Relaxed surfaces of Zr8O2N (P-3m1)

Miller indices refer to the conventional cell with roughly a = 6.8 Å, c = 5.1 Å. A slab's termination, or an adsorbate's site, needn't be the most stable one. Unless it was free, the lattice is the bulk crystal's, which may come from another functional.

A (0001) slab (2 N, 4 O and 16 Zr atoms), relaxed in r2SCAN:
22
Lattice="6.8062 0 0 -3.4031 5.8944 0 0 0 22.6306" pbc="T T F"
O 0 3.93 7.34
Zr 0 1.851 7.524
Zr -1.8 4.969 7.524
Zr 1.8 4.969 7.524
Zr 3.403 1.965 7.719
N 0 0 8.743
O 3.403 1.965 9.88
Zr 0 3.93 9.918
Zr 1.592 0.919 10.032
Zr 5.214 0.919 10.032
Zr 3.403 4.056 10.032
Zr 0 1.839 12.599
Zr -1.811 4.975 12.599
Zr 1.811 4.975 12.599
Zr 3.403 1.965 12.712
O 0 3.93 12.75
N 0 0 13.887
Zr 0 3.93 14.912
Zr 1.603 0.926 15.106
Zr 5.203 0.926 15.106
Zr 3.403 4.043 15.106
O 3.403 1.965 15.29

A (0001) slab with H added as an adsorbate (1 H, 2 N, 4 O and 16 Zr atoms), relaxed in r2SCAN with the first 11 atoms held:
23
Lattice="6.8062 0 0 -3.4031 5.8944 0 0 0 22.6306" pbc="T T F"
O 0 3.93 6.09
Zr 0 1.851 6.274
Zr -1.8 4.969 6.274
Zr 1.8 4.969 6.274
Zr 3.403 1.965 6.469
N 0 0 7.493
O 3.403 1.965 8.63
Zr 0 3.93 8.668
Zr 1.592 0.919 8.782
Zr 5.214 0.919 8.782
Zr 3.403 4.056 8.782
Zr -0.003 1.833 11.347
Zr 1.815 4.981 11.347
Zr -1.815 4.978 11.351
Zr 3.407 1.963 11.45
O 0.001 3.929 11.514
N 0 0 12.588
Zr 0.009 3.924 13.664
Zr 1.586 0.923 13.882
Zr 5.216 0.918 13.882
O 3.404 1.964 13.883
Zr 3.397 4.059 13.882
H 6.805 0.001 15.051

A (0001) slab with H added as an adsorbate (1 H, 2 N, 4 O and 16 Zr atoms), relaxed in r2SCAN with the first 11 atoms held:
23
Lattice="6.8062 0 0 -3.4031 5.8944 0 0 0 22.6306" pbc="T T F"
O 0 3.93 6.09
Zr 0 1.851 6.274
Zr -1.8 4.969 6.274
Zr 1.8 4.969 6.274
Zr 3.403 1.965 6.469
N 0 0 7.493
O 3.403 1.965 8.63
Zr 0 3.93 8.668
Zr 1.592 0.919 8.782
Zr 5.214 0.919 8.782
Zr 3.403 4.056 8.782
Zr 1.826 4.984 11.325
Zr -0.039 1.849 11.368
Zr -1.821 4.936 11.368
Zr 3.445 1.989 11.478
O 0.017 3.939 11.52
N 0.014 0.008 12.652
Zr 0.098 3.986 13.676
Zr 1.623 0.937 13.828
Zr 5.196 0.897 13.881
Zr 3.375 4.051 13.881
O 3.428 1.979 13.983
H 1.664 4.89 14.807

A (0001) slab with S added as an adsorbate (2 N, 4 O, 1 S and 16 Zr atoms), relaxed in r2SCAN with the first 11 atoms held:
23
Lattice="6.8062 0 0 -3.4031 5.8944 0 0 0 22.6306" pbc="T T F"
O 0 3.93 6.09
Zr 0 1.851 6.274
Zr -1.8 4.969 6.274
Zr 1.8 4.969 6.274
Zr 3.403 1.965 6.469
N 0 0 7.493
O 3.403 1.965 8.63
Zr 0 3.93 8.668
Zr 1.592 0.919 8.782
Zr 5.214 0.919 8.782
Zr 3.403 4.056 8.782
Zr 0.069 1.844 11.341
Zr 1.839 4.914 11.341
Zr -1.81 4.974 11.347
Zr 3.365 1.987 11.529
O -0.007 3.933 11.463
N 6.804 0.001 12.646
Zr -0.041 3.953 13.681
Zr 5.174 0.944 13.752
Zr 1.552 0.943 13.916
O 3.36 1.989 13.948
Zr 3.362 4.078 13.916
S -1.54 4.817 15.501

A (0001) slab with S added as an adsorbate (2 N, 4 O, 1 S and 16 Zr atoms), relaxed in r2SCAN with the first 11 atoms held:
23
Lattice="6.8062 0 0 -3.4031 5.8944 0 0 0 22.6306" pbc="T T F"
O 0 3.93 6.09
Zr 0 1.851 6.274
Zr -1.8 4.969 6.274
Zr 1.8 4.969 6.274
Zr 3.403 1.965 6.469
N 0 0 7.493
O 3.403 1.965 8.63
Zr 0 3.93 8.668
Zr 1.592 0.919 8.782
Zr 5.214 0.919 8.782
Zr 3.403 4.056 8.782
Zr -0.001 1.831 11.35
Zr 3.401 1.966 11.393
Zr -1.817 4.979 11.352
Zr 1.817 4.98 11.35
O 0 3.929 11.492
N 0 0 12.592
Zr 0.007 3.926 13.633
Zr 1.619 0.939 13.899
Zr 5.185 0.936 13.898
O 3.404 1.965 13.858
Zr 3.399 4.023 13.899
S -3.4 5.893 15.645

A (0001) slab with N added as an adsorbate (3 N, 4 O and 16 Zr atoms), relaxed in RPBE with the first 11 atoms held:
23
Lattice="6.8468 0 0 -3.4234 5.9295 0 0 0 22.7415" pbc="T T F"
O 0 3.953 5.846
Zr 0 1.883 6.283
Zr -1.793 4.988 6.283
Zr 1.793 4.988 6.283
Zr 3.423 1.977 6.512
N 0 0 7.506
O 3.423 1.977 8.749
Zr 1.589 0.917 8.814
Zr 5.258 0.917 8.814
Zr 3.423 4.095 8.814
Zr 0 3.953 8.875
Zr -0.08 1.867 11.431
O 0.035 3.974 11.427
Zr -1.847 4.924 11.429
Zr 1.861 5.027 11.365
Zr 3.465 2 11.536
N 0.014 0.008 12.72
Zr 1.676 0.962 13.823
Zr 0.188 4.065 13.787
Zr 5.275 0.875 14.039
Zr 3.396 4.131 14.038
O 3.488 2.015 14.078
N 1.675 4.92 14.936
